Relaxed crystal structures

BaSrPb2O6 (Fm-3m), relaxed in r2SCAN:
{"group": "Fm-3m", "cell": {"a": 8.522}, "sites": [["Ba", "4a", 0, 0, 0], ["Sr", "4b", 0.5, 0.5, 0.5], ["Pb", "8c", 0.25, 0.25, 0.25], ["O", "24d", 0, 0.25, 0.25]]}

NaPb2BiO6 (R3), relaxed in r2SCAN:
{"group": "R3", "cell": {"a": 5.858, "c": 14.621}, "sites": [["Na", "3a", 0, 0, 0], ["Pb", "3a", 0, 0, 0.2242], ["Pb", "3a", 0, 0, 0.7277], ["Bi", "3a", 0, 0, 0.5053], ["O", "9b", 0.0691, 0.7162, 0.7944], ["O", "9b", 0.0849, 0.3713, 0.2854]]}
